Relaxed structures: Fm-3m Pd(100) on Pm-3m NbO(100)

5 cells of Pd(100) on 2 of NbO(100), with [031] along [011]; the film is strained by −3.4% and −3.4% in the plane and +4.9% along its normal. The learned potential PET-MAD placed the film on the substrate, for up to three pairs of terminations. DFT then relaxed up to 6 Å on each side of the interface, with the rest of the substrate held and the rest of the film rigid, and the same atoms of each slab alone.

The interface (Nb18O18Pd30), relaxed in r2SCAN+rVV10:
66
Lattice="4.2084 4.2084 0 -4.2084 4.2084 0 0 0 38.4" pbc="T T F"
O -0.007 2.11 7.692
O -2.112 4.214 7.691
O 2.096 4.214 7.691
O -0.007 6.318 7.692
Nb -2.105 2.116 7.821
Nb 2.103 2.116 7.821
Nb -0.005 2.11 9.714
Nb -2.107 4.202 9.714
Nb 2.101 4.202 9.714
Nb -0.005 6.319 9.714
O -0.004 0.006 9.883
O -0.004 4.214 9.883
O -0.005 2.107 11.908
O -2.115 4.215 11.907
O 2.093 4.215 11.907
O -0.005 6.315 11.908
Nb -2.107 2.11 11.979
Nb 2.101 2.11 11.979
O -0.004 0.004 14.037
Nb 0.008 2.108 14
Nb -2.108 4.199 14.012
O -0.005 4.212 14.039
Nb 2.1 4.223 13.997
Nb -0.019 6.316 14.004
O 0 2.108 16.08
O -2.105 4.21 16.126
O 2.093 4.218 16.064
O -0.009 6.314 16.093
Nb -2.116 2.12 16.153
Nb -2.102 6.309 16.153
O -0.015 0.018 17.898
O 0.002 4.194 17.925
Nb 0.085 2.119 18.198
Nb 2.122 4.315 18.187
Nb -0.095 6.302 18.239
Nb -2.127 4.109 18.289
Pd -1.308 2.074 20.35
Pd 1.253 1.271 20.443
Pd 2.118 3.728 20.547
Pd -0.43 4.656 20.464
Pd 0.457 7.165 20.541
Pd -0.405 0.422 22.524
Pd 0.405 2.927 22.529
Pd -2.081 3.77 22.544
Pd 1.281 5.45 22.552
Pd -1.254 6.285 22.574
Pd -1.25 2.081 24.607
Pd 2.12 3.768 24.589
Pd -0.407 4.608 24.614
Pd -2.938 5.457 24.603
Pd 0.44 7.141 24.596
Pd 0.435 2.927 26.65
Pd -2.09 3.769 26.65
Pd 3.802 4.61 26.65
Pd 1.277 5.452 26.65
Pd -1.248 6.294 26.65
Pd -1.252 2.079 28.685
Pd 2.114 3.763 28.685
Pd -0.411 4.604 28.685
Pd -2.936 5.446 28.685
Pd 0.431 7.13 28.685
Pd 0.431 2.921 30.712
Pd -2.094 3.763 30.712
Pd 3.798 4.605 30.712
Pd 1.273 5.447 30.712
Pd -1.252 6.288 30.712

The strained slab of Fm-3m Pd(100) alone (Pd30), relaxed in r2SCAN+rVV10:
30
Lattice="4.2084 4.2084 0 -4.2084 4.2084 0 0 0 24" pbc="T T F"
Pd -1.228 2.1 6.912
Pd 2.139 3.782 6.912
Pd -0.386 4.624 6.912
Pd -2.911 5.465 6.913
Pd 0.456 7.148 6.912
Pd -0.387 0.416 8.929
Pd 0.455 2.941 8.93
Pd -2.07 3.782 8.931
Pd 1.297 5.466 8.931
Pd -1.229 6.307 8.931
Pd -1.229 2.099 10.967
Pd 2.138 3.783 10.967
Pd -0.387 4.624 10.968
Pd -2.913 5.466 10.967
Pd 0.454 7.15 10.967
Pd -0.388 0.416 13.011
Pd 0.453 2.941 13.011
Pd -2.072 3.783 13.011
Pd 1.295 5.466 13.011
Pd -1.23 6.308 13.011
Pd -1.234 2.093 15.046
Pd 2.133 3.777 15.046
Pd -0.392 4.618 15.046
Pd -2.917 5.46 15.046
Pd 0.449 7.143 15.046
Pd -0.392 0.41 17.073
Pd 0.449 2.935 17.073
Pd -2.076 3.777 17.073
Pd 1.291 5.46 17.073
Pd -1.234 6.302 17.073
